Relaxed crystal structures

SbTeI (F-43m), relaxed in r2SCAN+rVV10:
{"group": "F-43m", "cell": {"a": 12.191}, "sites": [["Sb", "16e", 0.1174, 0.1174, 0.1174], ["Te", "16e", 0.8755, 0.8755, 0.8755], ["I", "16e", 0.383, 0.383, 0.383]]}

SbTeI (R3m), relaxed in r2SCAN+rVV10:
{"group": "R3m", "cell": {"a": 4.253, "c": 21.166}, "sites": [["Sb", "3a", 0, 0, 0], ["Te", "3a", 0, 0, 0.2541], ["I", "3a", 0, 0, 0.7646]]}
